Relaxed structures from a DFT study of SiCl3I adsorbed on Si-terminated CoSi2(111)

They can include metastable forms and reference structures, such as a clean host or a free molecule. Learned potentials proposed many of the starting structures, and made any amorphous part.

A slab (Cl3Co36ISi73), relaxed in rev-vdW-DF2 with the first 54 atoms held:
113
Lattice="11.3475 0 0 -5.6737 9.8272 0 0 0 30" pbc="T T F"
Si 0 2.184 6
Si 3.783 2.184 6
Si 7.565 2.184 6
Si -1.891 5.46 6
Si 1.891 5.46 6
Si 5.674 5.46 6
Si -3.782 8.735 6
Si 0 8.735 6
Si 3.783 8.735 6
Co 1.891 1.092 6.772
Co 5.674 1.092 6.772
Co 9.456 1.092 6.772
Co 0 4.368 6.772
Co 3.783 4.368 6.772
Co 7.565 4.368 6.772
Co -1.891 7.643 6.772
Co 1.891 7.643 6.772
Co 5.674 7.643 6.772
Si 0 0 7.544
Si 3.783 0 7.544
Si 7.565 0 7.544
Si -1.891 3.276 7.544
Si 1.891 3.276 7.544
Si 5.674 3.276 7.544
Si -3.783 6.552 7.544
Si 0 6.552 7.544
Si 3.783 6.552 7.544
Si 1.891 1.092 9.088
Si 5.674 1.092 9.088
Si 9.456 1.092 9.088
Si 0 4.368 9.088
Si 3.783 4.368 9.088
Si 7.565 4.368 9.088
Si -1.891 7.643 9.088
Si 1.891 7.643 9.088
Si 5.674 7.643 9.088
Co 0 0 9.861
Co 3.783 0 9.861
Co 7.565 0 9.861
Co -1.891 3.276 9.861
Co 1.891 3.276 9.861
Co 5.674 3.276 9.861
Co -3.783 6.552 9.861
Co 0 6.552 9.861
Co 3.783 6.552 9.861
Si 0 2.184 10.633
Si 3.783 2.184 10.633
Si 7.565 2.184 10.633
Si -1.891 5.46 10.633
Si 1.891 5.46 10.633
Si 5.674 5.46 10.633
Si -3.782 8.735 10.633
Si 0 8.735 10.633
Si 3.783 8.735 10.633
Si -1.855 3.254 12.194
Si 1.928 3.255 12.193
Si 5.71 3.255 12.193
Si -3.747 6.531 12.193
Si 0.037 6.531 12.194
Si 3.82 6.532 12.193
Si -5.638 9.804 12.193
Si -1.855 9.806 12.193
Si 1.928 9.806 12.194
Co 0.034 2.162 12.936
Co 3.817 2.164 12.938
Co 7.598 2.163 12.938
Co -1.859 5.441 12.937
Co 1.927 5.442 12.936
Co 5.707 5.441 12.938
Co -3.75 8.716 12.938
Co 0.034 8.717 12.938
Co 3.815 8.717 12.94
Si 1.92 1.076 13.712
Si 5.702 1.076 13.715
Si 9.484 1.076 13.716
Si 0.029 4.351 13.705
Si 3.811 4.351 13.713
Si 7.593 4.351 13.711
Si -1.863 7.628 13.712
Si 1.919 7.628 13.715
Si 5.702 7.627 13.716
Si 0.03 2.164 15.255
Si 3.814 2.166 15.256
Si 7.594 2.166 15.256
Si -1.863 5.443 15.258
Si 1.923 5.444 15.255
Si 5.703 5.444 15.256
Si -3.754 8.718 15.256
Si 0.03 8.719 15.256
Si 3.812 8.719 15.258
Co 1.92 1.075 16.014
Co 5.702 1.075 16.019
Co 9.484 1.077 16.02
Co 0.029 4.351 16
Co 3.812 4.351 16.015
Co 7.591 4.351 16.011
Co -1.863 7.628 16.012
Co 1.919 7.628 16.019
Co 5.701 7.628 16.019
Si -1.867 3.265 16.692
Si 1.913 3.263 16.686
Si 5.696 3.263 16.699
Si -3.76 6.538 16.697
Si 0.022 6.536 16.692
Si 3.805 6.538 16.699
Si -5.65 9.815 16.699
Si -1.869 9.814 16.699
Si 1.913 9.815 16.702
Cl 1.851 5.257 19.948
Cl 0.294 2.318 19.951
I -1.825 5.322 20.047
Si 0.251 4.224 20.695
Cl 0.408 4.142 22.729

A slab (Cl3Co36ISi73), relaxed in rev-vdW-DF2 with the first 54 atoms held:
113
Lattice="11.3475 0 0 -5.6737 9.8272 0 0 0 30" pbc="T T F"
Si 0 2.184 6
Si 3.783 2.184 6
Si 7.565 2.184 6
Si -1.891 5.46 6
Si 1.891 5.46 6
Si 5.674 5.46 6
Si -3.782 8.735 6
Si 0 8.735 6
Si 3.783 8.735 6
Co 1.891 1.092 6.772
Co 5.674 1.092 6.772
Co 9.456 1.092 6.772
Co 0 4.368 6.772
Co 3.783 4.368 6.772
Co 7.565 4.368 6.772
Co -1.891 7.643 6.772
Co 1.891 7.643 6.772
Co 5.674 7.643 6.772
Si 0 0 7.544
Si 3.783 0 7.544
Si 7.565 0 7.544
Si -1.891 3.276 7.544
Si 1.891 3.276 7.544
Si 5.674 3.276 7.544
Si -3.783 6.552 7.544
Si 0 6.552 7.544
Si 3.783 6.552 7.544
Si 1.891 1.092 9.088
Si 5.674 1.092 9.088
Si 9.456 1.092 9.088
Si 0 4.368 9.088
Si 3.783 4.368 9.088
Si 7.565 4.368 9.088
Si -1.891 7.643 9.088
Si 1.891 7.643 9.088
Si 5.674 7.643 9.088
Co 0 0 9.861
Co 3.783 0 9.861
Co 7.565 0 9.861
Co -1.891 3.276 9.861
Co 1.891 3.276 9.861
Co 5.674 3.276 9.861
Co -3.783 6.552 9.861
Co 0 6.552 9.861
Co 3.783 6.552 9.861
Si 0 2.184 10.633
Si 3.783 2.184 10.633
Si 7.565 2.184 10.633
Si -1.891 5.46 10.633
Si 1.891 5.46 10.633
Si 5.674 5.46 10.633
Si -3.782 8.735 10.633
Si 0 8.735 10.633
Si 3.783 8.735 10.633
Si -1.855 3.254 12.194
Si 1.928 3.255 12.193
Si 5.71 3.255 12.193
Si -3.747 6.531 12.193
Si 0.037 6.531 12.194
Si 3.819 6.532 12.193
Si -5.638 9.805 12.193
Si -1.855 9.806 12.193
Si 1.928 9.806 12.194
Co 0.033 2.162 12.936
Co 3.816 2.164 12.938
Co 7.597 2.164 12.937
Co -1.859 5.441 12.937
Co 1.926 5.442 12.936
Co 5.706 5.441 12.938
Co -3.751 8.716 12.938
Co 0.034 8.717 12.937
Co 3.815 8.717 12.94
Si 1.919 1.076 13.713
Si 5.701 1.076 13.715
Si 9.483 1.076 13.715
Si 0.028 4.351 13.705
Si 3.81 4.351 13.713
Si 7.592 4.351 13.71
Si -1.864 7.628 13.711
Si 1.918 7.628 13.715
Si 5.701 7.628 13.715
Si 0.028 2.165 15.255
Si 3.813 2.166 15.256
Si 7.593 2.167 15.256
Si -1.864 5.444 15.257
Si 1.922 5.444 15.255
Si 5.702 5.444 15.256
Si -3.755 8.719 15.256
Si 0.029 8.72 15.256
Si 3.81 8.719 15.258
Co 1.919 1.076 16.015
Co 5.701 1.076 16.019
Co 9.482 1.077 16.02
Co 0.027 4.352 16.001
Co 3.81 4.352 16.015
Co 7.59 4.351 16.011
Co -1.865 7.63 16.011
Co 1.917 7.628 16.02
Co 5.699 7.629 16.019
Si -1.868 3.266 16.691
Si 1.911 3.264 16.686
Si 5.695 3.263 16.698
Si -3.761 6.539 16.695
Si 0.02 6.537 16.691
Si 3.803 6.538 16.7
Si -5.652 9.816 16.7
Si -1.87 9.815 16.698
Si 1.912 9.815 16.702
Cl 0.172 2.347 19.948
Cl 1.835 5.228 19.948
I -1.835 5.427 20.032
Si 0.196 4.254 20.69
Cl 0.339 4.171 22.724

A slab (Cl3Co36ISi73), relaxed in rev-vdW-DF2 with the first 54 atoms held:
113
Lattice="11.3475 0 0 -5.6737 9.8272 0 0 0 30" pbc="T T F"
Si 0 2.184 6
Si 3.783 2.184 6
Si 7.565 2.184 6
Si -1.891 5.46 6
Si 1.891 5.46 6
Si 5.674 5.46 6
Si -3.782 8.735 6
Si 0 8.735 6
Si 3.783 8.735 6
Co 1.891 1.092 6.772
Co 5.674 1.092 6.772
Co 9.456 1.092 6.772
Co 0 4.368 6.772
Co 3.783 4.368 6.772
Co 7.565 4.368 6.772
Co -1.891 7.643 6.772
Co 1.891 7.643 6.772
Co 5.674 7.643 6.772
Si 0 0 7.544
Si 3.783 0 7.544
Si 7.565 0 7.544
Si -1.891 3.276 7.544
Si 1.891 3.276 7.544
Si 5.674 3.276 7.544
Si -3.783 6.552 7.544
Si 0 6.552 7.544
Si 3.783 6.552 7.544
Si 1.891 1.092 9.088
Si 5.674 1.092 9.088
Si 9.456 1.092 9.088
Si 0 4.368 9.088
Si 3.783 4.368 9.088
Si 7.565 4.368 9.088
Si -1.891 7.643 9.088
Si 1.891 7.643 9.088
Si 5.674 7.643 9.088
Co 0 0 9.861
Co 3.783 0 9.861
Co 7.565 0 9.861
Co -1.891 3.276 9.861
Co 1.891 3.276 9.861
Co 5.674 3.276 9.861
Co -3.783 6.552 9.861
Co 0 6.552 9.861
Co 3.783 6.552 9.861
Si 0 2.184 10.633
Si 3.783 2.184 10.633
Si 7.565 2.184 10.633
Si -1.891 5.46 10.633
Si 1.891 5.46 10.633
Si 5.674 5.46 10.633
Si -3.782 8.735 10.633
Si 0 8.735 10.633
Si 3.783 8.735 10.633
Si -1.855 3.254 12.194
Si 1.928 3.254 12.193
Si 5.71 3.255 12.193
Si -3.747 6.532 12.193
Si 0.036 6.531 12.194
Si 3.82 6.531 12.193
Si -5.637 9.805 12.193
Si -1.855 9.806 12.193
Si 1.928 9.806 12.193
Co 0.033 2.162 12.936
Co 3.816 2.164 12.937
Co 7.598 2.164 12.938
Co -1.86 5.442 12.936
Co 1.925 5.441 12.937
Co 5.707 5.441 12.938
Co -3.749 8.717 12.94
Co 0.033 8.717 12.937
Co 3.817 8.716 12.938
Si 1.92 1.076 13.715
Si 5.702 1.076 13.715
Si 9.484 1.076 13.713
Si 0.027 4.351 13.705
Si 3.811 4.351 13.711
Si 7.593 4.351 13.713
Si -1.863 7.628 13.715
Si 1.919 7.628 13.711
Si 5.702 7.628 13.716
Si 0.03 2.165 15.255
Si 3.813 2.166 15.256
Si 7.593 2.166 15.256
Si -1.863 5.444 15.255
Si 1.923 5.443 15.258
Si 5.704 5.444 15.256
Si -3.752 8.719 15.258
Si 0.029 8.719 15.256
Si 3.813 8.718 15.256
Co 1.92 1.077 16.019
Co 5.701 1.076 16.018
Co 9.484 1.075 16.015
Co 0.028 4.351 16.001
Co 3.813 4.351 16.011
Co 7.592 4.352 16.015
Co -1.862 7.628 16.019
Co 1.92 7.629 16.012
Co 5.703 7.628 16.02
Si -1.867 3.264 16.686
Si 1.913 3.265 16.692
Si 5.697 3.263 16.698
Si -3.759 6.538 16.7
Si 0.024 6.536 16.692
Si 3.805 6.538 16.696
Si -5.651 9.815 16.699
Si -1.868 9.815 16.702
Si 1.914 9.815 16.699
Cl -0.173 2.318 19.948
Cl -1.801 5.218 19.948
I 1.872 5.372 20.046
Si -0.177 4.223 20.694
Cl -0.331 4.136 22.727

A slab (Cl3Co36ISi73), relaxed in rev-vdW-DF2 with the first 54 atoms held:
113
Lattice="11.3475 0 0 -5.6737 9.8272 0 0 0 30" pbc="T T F"
Si 0 2.184 6
Si 3.783 2.184 6
Si 7.565 2.184 6
Si -1.891 5.46 6
Si 1.891 5.46 6
Si 5.674 5.46 6
Si -3.782 8.735 6
Si 0 8.735 6
Si 3.783 8.735 6
Co 1.891 1.092 6.772
Co 5.674 1.092 6.772
Co 9.456 1.092 6.772
Co 0 4.368 6.772
Co 3.783 4.368 6.772
Co 7.565 4.368 6.772
Co -1.891 7.643 6.772
Co 1.891 7.643 6.772
Co 5.674 7.643 6.772
Si 0 0 7.544
Si 3.783 0 7.544
Si 7.565 0 7.544
Si -1.891 3.276 7.544
Si 1.891 3.276 7.544
Si 5.674 3.276 7.544
Si -3.783 6.552 7.544
Si 0 6.552 7.544
Si 3.783 6.552 7.544
Si 1.891 1.092 9.088
Si 5.674 1.092 9.088
Si 9.456 1.092 9.088
Si 0 4.368 9.088
Si 3.783 4.368 9.088
Si 7.565 4.368 9.088
Si -1.891 7.643 9.088
Si 1.891 7.643 9.088
Si 5.674 7.643 9.088
Co 0 0 9.861
Co 3.783 0 9.861
Co 7.565 0 9.861
Co -1.891 3.276 9.861
Co 1.891 3.276 9.861
Co 5.674 3.276 9.861
Co -3.783 6.552 9.861
Co 0 6.552 9.861
Co 3.783 6.552 9.861
Si 0 2.184 10.633
Si 3.783 2.184 10.633
Si 7.565 2.184 10.633
Si -1.891 5.46 10.633
Si 1.891 5.46 10.633
Si 5.674 5.46 10.633
Si -3.782 8.735 10.633
Si 0 8.735 10.633
Si 3.783 8.735 10.633
Si -1.854 3.255 12.193
Si 1.925 3.255 12.193
Si 5.71 3.255 12.194
Si -3.745 6.532 12.193
Si 0.036 6.531 12.192
Si 3.818 6.532 12.193
Si -5.638 9.806 12.194
Si -1.856 9.804 12.193
Si 1.928 9.804 12.193
Co 0.033 2.164 12.94
Co 3.813 2.162 12.936
Co 7.6 2.163 12.936
Co -1.856 5.442 12.936
Co 1.922 5.442 12.936
Co 5.707 5.444 12.937
Co -3.75 8.717 12.94
Co 0.033 8.714 12.938
Co 3.816 8.717 12.939
Si 1.918 1.075 13.718
Si 5.701 1.075 13.707
Si 9.485 1.075 13.718
Si 0.028 4.351 13.715
Si 3.809 4.352 13.704
Si 7.594 4.352 13.704
Si -1.864 7.628 13.716
Si 1.919 7.627 13.716
Si 5.701 7.629 13.717
Si 0.029 2.166 15.259
Si 3.809 2.164 15.255
Si 7.597 2.164 15.255
Si -1.859 5.443 15.254
Si 1.917 5.443 15.254
Si 5.703 5.445 15.257
Si -3.754 8.719 15.258
Si 0.029 8.716 15.256
Si 3.812 8.719 15.258
Co 1.919 1.075 16.024
Co 5.701 1.074 16.005
Co 9.484 1.075 16.023
Co 0.027 4.351 16.019
Co 3.807 4.351 15.998
Co 7.596 4.351 15.999
Co -1.864 7.627 16.021
Co 1.919 7.627 16.02
Co 5.701 7.627 16.023
Si -1.872 3.264 16.698
Si 1.916 3.265 16.698
Si 5.696 3.265 16.672
Si -3.76 6.535 16.695
Si 0.022 6.538 16.702
Si 3.804 6.535 16.695
Si -5.652 9.814 16.704
Si -1.867 9.815 16.699
Si 1.911 9.815 16.699
Cl 4.035 2.234 19.985
Cl 7.361 2.227 19.994
I 5.704 5.509 20.035
Si 5.698 3.17 20.722
Cl 5.692 3.024 22.758

A slab (Cl3Co36ISi73), relaxed in rev-vdW-DF2 with the first 54 atoms held:
113
Lattice="11.3475 0 0 -5.6737 9.8272 0 0 0 30" pbc="T T F"
Si 0 2.184 6
Si 3.783 2.184 6
Si 7.565 2.184 6
Si -1.891 5.46 6
Si 1.891 5.46 6
Si 5.674 5.46 6
Si -3.782 8.735 6
Si 0 8.735 6
Si 3.783 8.735 6
Co 1.891 1.092 6.772
Co 5.674 1.092 6.772
Co 9.456 1.092 6.772
Co 0 4.368 6.772
Co 3.783 4.368 6.772
Co 7.565 4.368 6.772
Co -1.891 7.643 6.772
Co 1.891 7.643 6.772
Co 5.674 7.643 6.772
Si 0 0 7.544
Si 3.783 0 7.544
Si 7.565 0 7.544
Si -1.891 3.276 7.544
Si 1.891 3.276 7.544
Si 5.674 3.276 7.544
Si -3.783 6.552 7.544
Si 0 6.552 7.544
Si 3.783 6.552 7.544
Si 1.891 1.092 9.088
Si 5.674 1.092 9.088
Si 9.456 1.092 9.088
Si 0 4.368 9.088
Si 3.783 4.368 9.088
Si 7.565 4.368 9.088
Si -1.891 7.643 9.088
Si 1.891 7.643 9.088
Si 5.674 7.643 9.088
Co 0 0 9.861
Co 3.783 0 9.861
Co 7.565 0 9.861
Co -1.891 3.276 9.861
Co 1.891 3.276 9.861
Co 5.674 3.276 9.861
Co -3.783 6.552 9.861
Co 0 6.552 9.861
Co 3.783 6.552 9.861
Si 0 2.184 10.633
Si 3.783 2.184 10.633
Si 7.565 2.184 10.633
Si -1.891 5.46 10.633
Si 1.891 5.46 10.633
Si 5.674 5.46 10.633
Si -3.782 8.735 10.633
Si 0 8.735 10.633
Si 3.783 8.735 10.633
Si -1.855 3.256 12.194
Si 1.929 3.257 12.193
Si 5.709 3.256 12.193
Si -3.746 6.531 12.193
Si 0.037 6.531 12.194
Si 3.818 6.529 12.193
Si -5.637 9.806 12.193
Si -1.855 9.807 12.193
Si 1.927 9.806 12.194
Co 0.035 2.166 12.936
Co 3.815 2.166 12.938
Co 7.597 2.166 12.937
Co -1.858 5.442 12.938
Co 1.924 5.441 12.94
Co 5.706 5.441 12.938
Co -3.749 8.716 12.938
Co 0.032 8.716 12.938
Co 3.815 8.714 12.936
Si 1.919 1.076 13.713
Si 5.701 1.076 13.711
Si 9.485 1.076 13.705
Si 0.027 4.352 13.716
Si 3.81 4.352 13.716
Si 7.593 4.353 13.711
Si -1.863 7.628 13.715
Si 1.918 7.628 13.716
Si 5.702 7.628 13.713
Si 0.031 2.169 15.255
Si 3.811 2.169 15.256
Si 7.593 2.168 15.258
Si -1.862 5.445 15.256
Si 1.919 5.444 15.258
Si 5.701 5.443 15.256
Si -3.752 8.718 15.256
Si 0.028 8.719 15.256
Si 3.811 8.717 15.255
Co 1.92 1.077 16.015
Co 5.7 1.076 16.012
Co 9.484 1.077 16.001
Co 0.027 4.353 16.02
Co 3.809 4.353 16.019
Co 7.592 4.354 16.011
Co -1.863 7.628 16.019
Co 1.918 7.629 16.02
Co 5.702 7.627 16.015
Si -1.871 3.261 16.691
Si 1.913 3.263 16.699
Si 5.696 3.264 16.696
Si -3.761 6.54 16.698
Si 0.021 6.54 16.702
Si 3.805 6.54 16.7
Si -5.653 9.816 16.686
Si -1.869 9.815 16.699
Si 1.915 9.818 16.692
Cl -0.006 1.926 19.948
Cl 3.963 8.897 19.95
I 7.675 2.179 20.041
Si 9.69 0.976 20.693
Cl 9.839 0.888 22.727
